Relaxed structures from a DFT study of an adlayer of OH on Si-terminated hexagonal MoSi2(10-11)

They can include metastable forms and reference structures, such as a clean host or a free molecule. Learned potentials proposed many of the starting structures, and made any amorphous part.

A slab (H16Mo18O16Si42), relaxed in rev-vdW-DF2 with the first 27 atoms held:
92
Lattice="10.3614 0 0 -1.1248 10.3002 0 0 0 22.5" pbc="T T F"
Si 4.466 0.665 6
Si 9.451 2.389 6.018
Si 7.545 4.098 6
Si 2.169 5.822 6.018
Si 0.262 7.532 6
Si 5.248 9.255 6.018
Si 1.502 1.751 6.596
Si 4.58 5.184 6.596
Si 7.659 8.617 6.596
Si 7.383 1.099 7.139
Mo 5.476 2.832 7.148
Si 0.1 4.532 7.139
Mo 8.555 6.265 7.148
Si 3.179 7.965 7.139
Mo 1.273 9.699 7.148
Mo 9.818 0.487 7.717
Mo 2.536 3.92 7.717
Mo 5.614 7.354 7.717
Si 3.408 1.566 8.296
Mo 8.417 3.292 8.287
Si 6.487 4.999 8.296
Mo 1.134 6.726 8.287
Si -0.796 8.433 8.296
Mo 4.213 10.159 8.287
Si 0.491 2.657 8.839
Si 3.57 6.09 8.839
Si 6.649 9.524 8.839
Si 1.41 0.352 9.304
Si 4.491 3.784 9.315
Si 7.572 7.225 9.308
Si 6.378 2.098 9.384
Si 9.446 5.521 9.396
Si 2.164 8.947 9.389
Si 8.753 1.464 10.061
Si 1.441 4.932 10.105
Si 4.535 8.328 10.051
Si 4.276 0.774 10.534
Si 7.351 4.221 10.537
Si 0.053 7.61 10.543
Mo 2.349 2.495 10.592
Mo 5.415 5.951 10.611
Mo 8.492 9.388 10.587
Mo 6.734 0.197 11.089
Mo 9.838 3.63 11.143
Mo 2.53 7.097 11.175
Mo 5.282 2.973 11.518
Mo 8.331 6.444 11.537
Mo 1.065 9.854 11.495
Si 3.376 4.616 11.628
Si 0.264 1.196 11.666
Si 6.444 8.103 11.654
Si 7.618 2.523 12.341
Si 3.42 9.387 12.318
Si -0.128 5.618 12.791
Si 8.356 0.066 12.915
Si 1.205 3.39 12.914
Si 4.332 6.905 12.882
Si 2.84 1.332 13.006
Si 5.922 4.754 13.015
O 1.326 6.567 13.029
Si 9.002 8.274 12.974
O 2.612 4.409 13.315
O 9.855 0.913 13.383
O 7.37 5.562 13.438
H 1.095 7.459 13.407
O 5.715 7.853 13.416
O 0.208 8.907 13.414
O 4.371 2.033 13.457
H 4.919 1.288 13.819
H 2.56 5.273 13.833
H 9.756 1.731 13.949
H 5.558 8.691 13.948
O 7.97 2.754 14.028
H 8.006 5.029 13.98
O 3.738 9.657 14.012
H 0.28 9.656 14.076
O 3.703 6.519 14.403
O 2.264 0.853 14.546
O 0.757 3.002 14.52
O -0.493 5.351 14.473
O 6.704 10.042 14.485
H 7.287 2.423 14.641
H 4.768 3.706 14.584
O 5.378 4.476 14.612
H 7.759 7.397 14.592
O 8.501 8.039 14.609
H 3.002 9.436 14.616
H 0.2 3.745 14.868
H 4.317 5.912 14.889
H 1.755 1.559 15.008
H -0.612 6.178 14.983
H 7.382 9.546 15

A slab (H16Mo18O16Si42), relaxed in rev-vdW-DF2 with the first 27 atoms held:
92
Lattice="10.3614 0 0 -1.1248 10.3002 0 0 0 22.5" pbc="T T F"
Si 4.466 0.665 6
Si 9.451 2.389 6.018
Si 7.545 4.098 6
Si 2.169 5.822 6.018
Si 0.262 7.532 6
Si 5.248 9.255 6.018
Si 1.502 1.751 6.596
Si 4.58 5.184 6.596
Si 7.659 8.617 6.596
Si 7.383 1.099 7.139
Mo 5.476 2.832 7.148
Si 0.1 4.532 7.139
Mo 8.555 6.265 7.148
Si 3.179 7.965 7.139
Mo 1.273 9.699 7.148
Mo 9.818 0.487 7.717
Mo 2.536 3.92 7.717
Mo 5.614 7.354 7.717
Si 3.408 1.566 8.296
Mo 8.417 3.292 8.287
Si 6.487 4.999 8.296
Mo 1.134 6.726 8.287
Si -0.796 8.433 8.296
Mo 4.213 10.159 8.287
Si 0.491 2.657 8.839
Si 3.57 6.09 8.839
Si 6.649 9.524 8.839
Si 1.398 0.363 9.324
Si 4.477 3.788 9.321
Si 7.568 7.236 9.306
Si 6.378 2.089 9.388
Si 9.452 5.526 9.393
Si 2.162 8.956 9.395
Si 8.773 1.43 10.059
Si 1.445 4.928 10.113
Si 4.547 8.351 10.089
Mo 2.365 2.514 10.541
Si 7.345 4.303 10.467
Si 0.073 7.599 10.535
Mo 8.53 9.359 10.531
Si 4.282 0.788 10.558
Mo 5.422 5.984 10.606
Mo 6.739 0.249 11.183
Mo 9.83 3.594 11.18
Mo 2.533 7.093 11.199
Mo 5.271 3.006 11.519
Mo 8.338 6.449 11.524
Mo 1.055 9.881 11.514
Si 3.353 4.62 11.664
Si 6.495 8.191 11.683
Si 0.122 1.086 11.795
Si 7.632 2.613 12.141
Si 3.39 9.388 12.337
Si -0.127 5.605 12.765
Si 1.188 3.29 12.926
Si 4.359 6.903 12.888
Si 9.036 8.361 12.863
Si 2.779 1.349 13.034
Si 5.953 4.781 12.999
O 1.321 6.547 13.07
Si 7.799 0.515 13.45
O 2.557 4.37 13.367
O 7.387 5.607 13.435
H 1.073 7.45 13.421
O 5.733 7.881 13.385
O 0.252 8.892 13.416
O 9.586 0.767 13.519
O 4.33 2.046 13.46
H 4.859 1.276 13.796
H 2.442 5.247 13.836
H 8.074 5.184 14.016
H 5.624 8.662 14.022
O 3.675 9.653 14.031
H 9.867 1.514 14.129
O 7.674 2.196 14.114
H 0.32 9.619 14.101
O 3.769 6.508 14.417
H 7.754 7.469 14.432
H 6.833 2.502 14.516
O 0.641 2.886 14.519
H 4.78 3.708 14.548
O -0.542 5.302 14.456
O 8.407 8.202 14.467
O 2.275 0.807 14.595
O 5.469 4.408 14.608
H 2.914 9.473 14.618
H 0.094 3.647 14.84
O 6.444 9.923 14.843
H 4.378 5.911 14.911
H -0.491 6.092 15.029
H 7.264 9.385 15.026
H 1.79 1.495 15.1

A slab (H16Mo18O16Si42), relaxed in rev-vdW-DF2 with the first 27 atoms held:
92
Lattice="10.3614 0 0 -1.1248 10.3002 0 0 0 22.5" pbc="T T F"
Si 4.466 0.665 6
Si 9.451 2.389 6.018
Si 7.545 4.098 6
Si 2.169 5.822 6.018
Si 0.262 7.532 6
Si 5.248 9.255 6.018
Si 1.502 1.751 6.596
Si 4.58 5.184 6.596
Si 7.659 8.617 6.596
Si 7.383 1.099 7.139
Mo 5.476 2.832 7.148
Si 0.1 4.532 7.139
Mo 8.555 6.265 7.148
Si 3.179 7.965 7.139
Mo 1.273 9.699 7.148
Mo 9.818 0.487 7.717
Mo 2.536 3.92 7.717
Mo 5.614 7.354 7.717
Si 3.408 1.566 8.296
Mo 8.417 3.292 8.287
Si 6.487 4.999 8.296
Mo 1.134 6.726 8.287
Si -0.796 8.433 8.296
Mo 4.213 10.159 8.287
Si 0.491 2.657 8.839
Si 3.57 6.09 8.839
Si 6.649 9.524 8.839
Si 1.397 0.365 9.324
Si 4.496 3.791 9.288
Si 7.557 7.241 9.35
Si 6.381 2.089 9.408
Si 9.421 5.527 9.416
Si 2.17 8.974 9.409
Si 8.742 1.517 10.148
Si 1.414 4.915 10.062
Si 4.536 8.33 10.096
Mo 2.377 2.576 10.456
Mo 5.449 5.941 10.476
Si 4.255 0.821 10.557
Si 7.379 4.164 10.565
Si 0.087 7.66 10.581
Mo 8.523 9.403 10.563
Mo 6.74 0.176 11.138
Mo 2.545 7.049 11.186
Mo 9.873 3.659 11.294
Si 3.379 4.72 11.451
Mo 1.065 9.934 11.55
Mo 5.244 3.035 11.552
Mo 8.338 6.456 11.554
Si 0.31 1.24 11.706
Si 6.268 7.965 11.799
Si 0.357 5.952 12.432
Si 3.403 9.488 12.368
Si 5.848 5.019 12.761
Si 7.087 2.151 12.868
Si 7.323 10.194 12.868
Si 9.078 8.249 12.985
O 8.494 3.203 13.104
Si 2.716 1.41 13.2
Si 1.294 3.352 13.236
Si 3.781 6.902 13.343
O 9.828 0.862 13.367
O 4.235 2.203 13.401
O 0.214 8.976 13.406
O 7.326 5.523 13.51
O 5.373 7.717 13.497
H 7.885 4.695 13.579
H 9.031 3.077 13.93
O 4.637 5.448 14.025
H 5.476 8.546 14.05
H 9.99 1.574 14.084
H 4.907 1.88 14.059
O 3.662 9.749 14.06
H 3.908 4.753 14.198
O 0.532 6.161 14.174
H 0.279 9.627 14.152
O 2.327 4.275 14.271
O 6.78 9.759 14.438
O 6.677 1.942 14.507
O 0.195 2.904 14.599
H 1.794 5.029 14.629
H -0.249 6.564 14.616
H 7.962 7.141 14.576
H 2.022 7.15 14.649
O 8.624 7.869 14.624
H 3.277 8.999 14.585
O 2.341 0.839 14.79
H 6.88 1.037 14.831
O 2.996 7.285 14.787
H 7.449 9.219 14.928
H 3.127 0.398 15.171
H 0.696 2.76 15.424

A slab (H16Mo18O16Si42), relaxed in rev-vdW-DF2 with the first 27 atoms held:
92
Lattice="10.3614 0 0 -1.1248 10.3002 0 0 0 22.5" pbc="T T F"
Si 4.466 0.665 6
Si 9.451 2.389 6.018
Si 7.545 4.098 6
Si 2.169 5.822 6.018
Si 0.262 7.532 6
Si 5.248 9.255 6.018
Si 1.502 1.751 6.596
Si 4.58 5.184 6.596
Si 7.659 8.617 6.596
Si 7.383 1.099 7.139
Mo 5.476 2.832 7.148
Si 0.1 4.532 7.139
Mo 8.555 6.265 7.148
Si 3.179 7.965 7.139
Mo 1.273 9.699 7.148
Mo 9.818 0.487 7.717
Mo 2.536 3.92 7.717
Mo 5.614 7.354 7.717
Si 3.408 1.566 8.296
Mo 8.417 3.292 8.287
Si 6.487 4.999 8.296
Mo 1.134 6.726 8.287
Si -0.796 8.433 8.296
Mo 4.213 10.159 8.287
Si 0.491 2.657 8.839
Si 3.57 6.09 8.839
Si 6.649 9.524 8.839
Si 1.411 0.352 9.303
Si 4.492 3.782 9.318
Si 7.573 7.228 9.305
Si 6.384 2.104 9.383
Si 9.446 5.523 9.402
Si 2.159 8.94 9.389
Si 8.757 1.46 10.056
Si 1.444 4.93 10.105
Si 4.524 8.329 10.054
Si 4.277 0.775 10.53
Si 7.353 4.231 10.532
Mo 2.364 2.494 10.586
Mo 5.412 5.959 10.6
Si 0.05 7.604 10.554
Mo 8.485 9.387 10.597
Mo 6.725 0.211 11.077
Mo 9.847 3.61 11.142
Mo 2.52 7.09 11.193
Mo 5.298 2.981 11.528
Mo 8.32 6.455 11.539
Mo 1.065 9.847 11.491
Si 3.387 4.62 11.623
Si 6.432 8.119 11.647
Si 0.269 1.186 11.674
Si 7.646 2.558 12.347
Si 3.412 9.384 12.315
Si -0.185 5.549 12.817
Si 8.343 0.096 12.905
Si 1.25 3.361 12.889
Si 4.325 6.912 12.889
Si 2.87 1.305 13.003
Si 5.906 4.769 13.021
Si 9.012 8.279 12.983
O 1.256 6.492 13.11
O 2.628 4.411 13.312
O 9.858 0.902 13.405
O 7.302 5.667 13.409
O 5.707 7.888 13.382
O 0.228 8.896 13.395
O 4.39 2.028 13.454
H 1.033 7.389 13.481
H 4.947 1.292 13.818
H 2.498 5.289 13.786
H 5.557 8.726 13.919
H 9.75 1.713 13.974
O 8.042 2.837 14.044
O 3.737 9.655 14.005
H 7.941 5.332 14.082
H 0.313 9.622 14.081
H 9.288 4.271 14.431
O 3.722 6.548 14.419
O 2.323 0.795 14.542
O 0.88 2.946 14.53
O 9.717 5.164 14.451
O 6.661 10.086 14.465
H 4.793 3.709 14.609
O 5.403 4.479 14.629
O 8.489 8.177 14.605
H 2.999 9.448 14.612
H 7.346 2.583 14.682
H 7.831 7.46 14.691
H 4.322 5.932 14.908
H 1.829 1.509 15.009
H 0.618 3.751 15.025
H 7.342 9.583 14.974

A slab (H18Mo18O18Si42), relaxed in rev-vdW-DF2 with the first 27 atoms held:
96
Lattice="10.3614 0 0 -1.1248 10.3002 0 0 0 22.5" pbc="T T F"
Si 4.466 0.665 6
Si 9.451 2.389 6.018
Si 7.545 4.098 6
Si 2.169 5.822 6.018
Si 0.262 7.532 6
Si 5.248 9.255 6.018
Si 1.502 1.751 6.596
Si 4.58 5.184 6.596
Si 7.659 8.617 6.596
Si 7.383 1.099 7.139
Mo 5.476 2.832 7.148
Si 0.1 4.532 7.139
Mo 8.555 6.265 7.148
Si 3.179 7.965 7.139
Mo 1.273 9.699 7.148
Mo 9.818 0.487 7.717
Mo 2.536 3.92 7.717
Mo 5.614 7.354 7.717
Si 3.408 1.566 8.296
Mo 8.417 3.292 8.287
Si 6.487 4.999 8.296
Mo 1.134 6.726 8.287
Si -0.796 8.433 8.296
Mo 4.213 10.159 8.287
Si 0.491 2.657 8.839
Si 3.57 6.09 8.839
Si 6.649 9.524 8.839
Si 1.432 0.349 9.307
Si 4.474 3.787 9.325
Si 7.559 7.221 9.318
Si 6.356 2.086 9.432
Si 9.448 5.513 9.388
Si 2.2 8.963 9.421
Si 1.472 4.893 10
Si 8.704 1.503 10.109
Si 4.528 8.347 10.113
Mo 5.449 5.944 10.442
Si 0.07 7.654 10.511
Si 4.291 0.762 10.58
Mo 2.364 2.513 10.585
Si 7.33 4.186 10.59
Mo 8.506 9.37 10.63
Mo 9.795 3.674 11.137
Mo 2.466 7.025 11.09
Mo 6.752 0.257 11.249
Mo 8.356 6.398 11.509
Si 0.352 1.248 11.569
Mo 5.254 3.133 11.625
Mo 1.113 9.855 11.57
Si 3.381 4.757 11.693
Si 6.382 7.991 11.679
Si 0.396 5.947 12.268
Si 1.442 3.722 12.681
Si 7.193 2.287 12.833
Si 8.672 0.02 12.88
Si 2.817 1.439 12.966
Si 9.025 8.153 13.001
O 8.655 3.256 13.094
O 3.365 7.563 13.137
Si 2.925 9.201 13.085
O 4.434 10.015 13.139
O 10.022 1.15 13.327
O 4.269 2.193 13.428
O 5.863 7.912 13.389
H 7.998 4.725 13.533
Si 5.733 4.868 13.464
O 7.399 5.522 13.481
O 0.06 9.01 13.457
H 9.3 2.83 13.707
H 5.087 9.496 13.677
H 0.389 0.822 13.936
H 4.936 1.751 14.009
H 6.636 7.827 13.997
Si 4.39 6.688 14.147
O 0.693 6.194 14.23
H 0.626 8.671 14.187
O 1.02 3.582 14.33
O 2.061 1.273 14.529
O 6.795 1.985 14.48
H 1.72 6.056 14.475
O 7.075 10.09 14.503
H 8.141 6.878 14.605
O 8.403 7.832 14.586
H 0.308 5.398 14.666
O 2.418 9.338 14.737
H 7.221 1.171 14.845
H 1.402 2.789 14.789
O 3.089 5.791 14.919
H 2.507 0.505 14.972
H 7.506 9.344 14.98
O 5.575 4.28 15.052
H 3.335 4.863 15.097
H 5.997 3.399 15.18
H 3.05 8.891 15.342
O 4.71 7.645 15.522
H 4.407 7.175 16.317

A slab (H18Mo18O18Si42), relaxed in rev-vdW-DF2 with the first 27 atoms held:
96
Lattice="10.3614 0 0 -1.1248 10.3002 0 0 0 22.5" pbc="T T F"
Si 4.466 0.665 6
Si 9.451 2.389 6.018
Si 7.545 4.098 6
Si 2.169 5.822 6.018
Si 0.262 7.532 6
Si 5.248 9.255 6.018
Si 1.502 1.751 6.596
Si 4.58 5.184 6.596
Si 7.659 8.617 6.596
Si 7.383 1.099 7.139
Mo 5.476 2.832 7.148
Si 0.1 4.532 7.139
Mo 8.555 6.265 7.148
Si 3.179 7.965 7.139
Mo 1.273 9.699 7.148
Mo 9.818 0.487 7.717
Mo 2.536 3.92 7.717
Mo 5.614 7.354 7.717
Si 3.408 1.566 8.296
Mo 8.417 3.292 8.287
Si 6.487 4.999 8.296
Mo 1.134 6.726 8.287
Si -0.796 8.433 8.296
Mo 4.213 10.159 8.287
Si 0.491 2.657 8.839
Si 3.57 6.09 8.839
Si 6.649 9.524 8.839
Si 1.417 0.359 9.327
Si 4.498 3.785 9.328
Si 6.368 2.092 9.425
Si 9.436 5.526 9.404
Si 7.553 7.223 9.357
Si 2.176 8.96 9.42
Si 1.499 4.862 9.966
Si 8.703 1.498 10.094
Si 4.493 8.354 10.134
Mo 5.468 5.991 10.454
Si 0.04 7.723 10.542
Mo 8.5 9.409 10.492
Si 4.278 0.776 10.594
Mo 2.351 2.546 10.627
Si 7.347 4.228 10.624
Mo 2.453 7 11.103
Mo 6.749 0.2 11.234
Mo 9.791 3.634 11.16
Si 6.462 8.053 11.541
Si 0.29 1.175 11.62
Mo 5.3 3.091 11.639
Si 3.476 4.749 11.62
Mo 1.106 9.858 11.613
Mo 8.412 6.456 11.66
Si 0.405 5.804 11.965
Si 7.566 10.028 12.727
Si 7.252 2.133 12.812
Si 1.272 3.588 12.876
Si 2.807 1.476 12.999
O 8.645 3.16 13.074
Si 2.918 9.251 13.097
O 4.506 9.833 13.127
O 9.903 0.936 13.384
O 4.364 2.077 13.414
Si 5.822 4.789 13.437
O 3.201 7.371 13.445
O 2.665 4.423 13.481
H 8.043 4.623 13.525
O 7.446 5.433 13.561
Si -0.634 7.442 13.675
O -0.016 9.054 13.66
H 5.794 0.215 13.826
H 0.23 0.392 13.85
H 9.342 2.932 13.764
H 2.295 7.095 13.884
H 4.412 2.676 14.197
H 2.651 5.007 14.29
Si 4.57 6.638 14.343
O 7.177 9.467 14.294
O 0.498 3.345 14.372
O 0.831 6.791 14.43
H 0.686 9.132 14.354
O 6.929 1.706 14.473
O 2.18 1.414 14.613
H 5.888 8.501 14.713
H 7.828 8.839 14.717
O 2.519 9.457 14.775
H 7.572 1.078 14.864
H 0.977 2.651 14.889
H 8.057 6.737 14.931
O 5.578 4.043 14.995
H 2.691 0.723 15.094
H 6.146 3.245 15.135
O 8.747 7.429 15.06
O 5.226 7.892 15.153
H 0.707 6.441 15.332
H 3.147 9.03 15.394
O 3.56 5.906 15.491
H 4.046 5.15 15.884

A slab (H18Mo18O18Si42), relaxed in rev-vdW-DF2 with the first 27 atoms held:
96
Lattice="10.3614 0 0 -1.1248 10.3002 0 0 0 22.5" pbc="T T F"
Si 4.466 0.665 6
Si 9.451 2.389 6.018
Si 7.545 4.098 6
Si 2.169 5.822 6.018
Si 0.262 7.532 6
Si 5.248 9.255 6.018
Si 1.502 1.751 6.596
Si 4.58 5.184 6.596
Si 7.659 8.617 6.596
Si 7.383 1.099 7.139
Mo 5.476 2.832 7.148
Si 0.1 4.532 7.139
Mo 8.555 6.265 7.148
Si 3.179 7.965 7.139
Mo 1.273 9.699 7.148
Mo 9.818 0.487 7.717
Mo 2.536 3.92 7.717
Mo 5.614 7.354 7.717
Si 3.408 1.566 8.296
Mo 8.417 3.292 8.287
Si 6.487 4.999 8.296
Mo 1.134 6.726 8.287
Si -0.796 8.433 8.296
Mo 4.213 10.159 8.287
Si 0.491 2.657 8.839
Si 3.57 6.09 8.839
Si 6.649 9.524 8.839
Si 1.431 0.357 9.314
Si 4.491 3.784 9.318
Si 7.55 7.223 9.325
Si 6.357 2.083 9.422
Si 9.445 5.517 9.383
Si 2.186 8.96 9.427
Si 1.465 4.905 10.047
Si 8.7 1.498 10.114
Si 4.511 8.339 10.07
Mo 5.469 5.965 10.444
Si 0.071 7.672 10.498
Si 4.283 0.779 10.592
Mo 2.348 2.55 10.621
Si 7.339 4.181 10.591
Mo 8.503 9.362 10.572
Mo 2.461 7.018 11.115
Mo 9.79 3.663 11.154
Mo 6.766 0.219 11.276
Mo 8.35 6.417 11.536
Si 0.313 1.213 11.585
Mo 5.288 3.109 11.625
Si 3.458 4.752 11.631
Si 6.396 8.058 11.581
Mo 1.115 9.859 11.588
Si 0.338 5.947 12.186
Si 7.226 2.24 12.835
Si 1.272 3.623 12.845
Si 7.499 10.165 12.87
Si 2.825 1.45 12.999
O 8.658 3.222 13.079
O 3.506 7.522 13.116
Si 9.029 8.107 13.071
Si 2.931 9.137 13.087
O 4.407 10.013 13.145
O 2.686 4.5 13.335
O 9.926 1.021 13.366
O 4.303 2.199 13.414
O 0.064 9.013 13.447
H 8.086 4.717 13.524
Si 5.851 4.874 13.456
O 7.481 5.512 13.479
H 9.319 2.937 13.768
H 0.297 0.63 13.914
H 5.004 9.775 13.884
H 4.945 1.754 14.014
H 2.753 5.153 14.115
Si 4.571 6.758 14.16
H 0.633 8.683 14.184
O 0.603 3.376 14.393
O 6.842 1.952 14.496
O 6.961 9.856 14.489
O 2.123 1.3 14.575
O 8.546 7.87 14.691
O 2.402 9.241 14.73
H 8.13 6.985 14.78
H 7.305 1.18 14.893
H 1.091 2.666 14.884
H 5.918 8.481 14.891
H 7.594 9.196 14.912
H 2.519 0.504 15.004
O 5.664 4.32 15.055
H 6.055 3.428 15.204
O 3.461 6.01 15.236
O 5.165 7.917 15.176
H 0.449 5.158 15.269
O 0.547 6.124 15.399
H 2.979 8.799 15.384
H 1.496 6.234 15.601
H 3.961 5.306 15.709

A slab (H18Mo18O18Si42), relaxed in rev-vdW-DF2 with the first 27 atoms held:
96
Lattice="10.3614 0 0 -1.1248 10.3002 0 0 0 22.5" pbc="T T F"
Si 4.466 0.665 6
Si 9.451 2.389 6.018
Si 7.545 4.098 6
Si 2.169 5.822 6.018
Si 0.262 7.532 6
Si 5.248 9.255 6.018
Si 1.502 1.751 6.596
Si 4.58 5.184 6.596
Si 7.659 8.617 6.596
Si 7.383 1.099 7.139
Mo 5.476 2.832 7.148
Si 0.1 4.532 7.139
Mo 8.555 6.265 7.148
Si 3.179 7.965 7.139
Mo 1.273 9.699 7.148
Mo 9.818 0.487 7.717
Mo 2.536 3.92 7.717
Mo 5.614 7.354 7.717
Si 3.408 1.566 8.296
Mo 8.417 3.292 8.287
Si 6.487 4.999 8.296
Mo 1.134 6.726 8.287
Si -0.796 8.433 8.296
Mo 4.213 10.159 8.287
Si 0.491 2.657 8.839
Si 3.57 6.09 8.839
Si 6.649 9.524 8.839
Si 1.428 0.357 9.319
Si 4.498 3.79 9.313
Si 7.558 7.227 9.315
Si 6.355 2.075 9.427
Si 9.443 5.525 9.395
Si 2.19 8.954 9.43
Si 1.451 4.907 10.045
Si 8.695 1.496 10.132
Si 4.521 8.349 10.088
Mo 5.474 5.983 10.443
Si 0.059 7.675 10.526
Mo 8.529 9.39 10.467
Si 4.297 0.772 10.609
Si 7.324 4.191 10.592
Mo 2.321 2.542 10.655
Mo 9.766 3.687 11.137
Mo 2.465 7.006 11.123
Mo 6.817 0.202 11.342
Si 0.288 1.201 11.583
Mo 5.268 3.086 11.607
Si 3.474 4.754 11.62
Mo 8.34 6.463 11.566
Si 6.464 8.113 11.572
Mo 1.118 9.845 11.584
Si 0.332 5.958 12.212
Si 1.308 3.718 12.84
Si 7.208 2.251 12.852
Si 2.813 1.425 12.99
O 8.648 3.233 13.069
O 3.53 7.543 13.078
Si 2.93 9.141 13.109
Si 7.504 10.128 13.09
Si 8.86 8.19 13.225
O 9.986 1.058 13.306
O 4.416 9.989 13.256
O 4.265 2.22 13.442
Si 5.79 4.86 13.412
O 7.405 5.507 13.425
O 0.027 8.996 13.392
O 2.756 4.597 13.459
H 8.027 4.735 13.529
H 9.316 2.946 13.748
H 0.354 0.746 13.909
H 5.015 9.569 13.925
H 4.943 1.799 14.032
H 3.341 3.975 13.971
Si 4.535 6.732 14.147
H 0.637 8.746 14.128
O 0.613 3.419 14.373
O 6.769 2.038 14.498
O 2.09 1.292 14.566
O 2.323 9.149 14.727
O 7.032 10.23 14.748
H 6.549 7.614 14.787
O 5.589 7.845 14.788
H 7.221 1.258 14.923
H 1.079 2.702 14.87
O 8.521 7.838 14.866
H 2.465 0.497 15.015
O 5.547 4.316 15.004
H 5.992 3.449 15.173
H 0.371 5.132 15.24
H 9.119 7.15 15.244
H 2.679 8.437 15.304
H 7.425 9.518 15.294
H 1.367 6.288 15.422
O 3.426 6.539 15.417
O 0.408 6.085 15.474
H 3.83 6.129 16.202

A slab (H19Mo18O19Si42), relaxed in rev-vdW-DF2 with the first 27 atoms held:
98
Lattice="10.3614 0 0 -1.1248 10.3002 0 0 0 22.5" pbc="T T F"
Si 4.466 0.665 6
Si 9.451 2.389 6.018
Si 7.545 4.098 6
Si 2.169 5.822 6.018
Si 0.262 7.532 6
Si 5.248 9.255 6.018
Si 1.502 1.751 6.596
Si 4.58 5.184 6.596
Si 7.659 8.617 6.596
Si 7.383 1.099 7.139
Mo 5.476 2.832 7.148
Si 0.1 4.532 7.139
Mo 8.555 6.265 7.148
Si 3.179 7.965 7.139
Mo 1.273 9.699 7.148
Mo 9.818 0.487 7.717
Mo 2.536 3.92 7.717
Mo 5.614 7.354 7.717
Si 3.408 1.566 8.296
Mo 8.417 3.292 8.287
Si 6.487 4.999 8.296
Mo 1.134 6.726 8.287
Si -0.796 8.433 8.296
Mo 4.213 10.159 8.287
Si 0.491 2.657 8.839
Si 3.57 6.09 8.839
Si 6.649 9.524 8.839
Si 4.511 3.763 9.302
Si 7.569 7.233 9.318
Si 1.382 0.342 9.357
Si 6.401 2.062 9.369
Si 9.442 5.536 9.428
Si 2.141 8.986 9.384
Si 4.556 8.3 9.945
Si 8.789 1.425 10.081
Si 1.424 4.908 10.081
Si 7.331 4.304 10.494
Mo 8.526 9.344 10.53
Si 4.314 0.732 10.562
Si 0.072 7.566 10.638
Mo 2.364 2.414 10.73
Mo 5.389 5.961 10.674
Mo 2.522 7.134 10.965
Mo 6.768 0.2 11.104
Mo 9.794 3.602 11.133
Mo 5.337 2.971 11.521
Si 3.379 4.623 11.546
Mo 8.326 6.447 11.585
Mo 1.087 9.864 11.574
Si 0.176 1.125 11.769
Si 6.441 8.149 11.816
Si 7.704 2.638 12.172
Si 3.679 9.221 12.2
Si 1.167 3.406 12.76
Si 4.264 7.044 12.866
Si 5.782 4.806 13.01
O 2.464 4.63 13.128
Si 3.383 2.023 13.175
Si -0.556 5.206 13.166
O 2.551 7.064 13.213
Si 9.198 8.06 13.313
O 0.446 8.667 13.262
O 7.407 0.261 13.403
O 7.182 5.683 13.375
H 1.2 8.035 13.418
O 9.91 0.927 13.462
O 5.044 1.796 13.453
O 2.618 0.589 13.568
H 5.298 0.845 13.628
H 1.927 6.383 13.666
O 6.742 8.267 13.666
H 7.446 1.174 13.825
Si 7.733 9.782 13.848
H 2.952 4.235 13.926
O 7.615 2.638 13.984
O 3.563 9.615 13.961
H -0.084 1.608 14.111
H 2.102 10.259 14.067
H 7.67 5.506 14.222
O 0.657 5.9 14.177
H 6.688 2.805 14.267
H 6.002 7.889 14.256
O 0.822 2.928 14.412
H 8.51 3.781 14.471
H 3.935 8.918 14.542
O 9.116 4.563 14.621
O 4.706 7.178 14.568
O 3.308 2.888 14.693
O 5.341 4.63 14.659
H 0.121 3.548 14.783
H 4.674 3.927 14.864
H 0.159 6.436 14.854
H 4.885 6.289 14.977
O 9.184 7.492 14.957
H 2.382 2.847 15.052
O 7.831 9.957 15.521
H 8.915 8.188 15.589
H 6.991 9.907 16.005
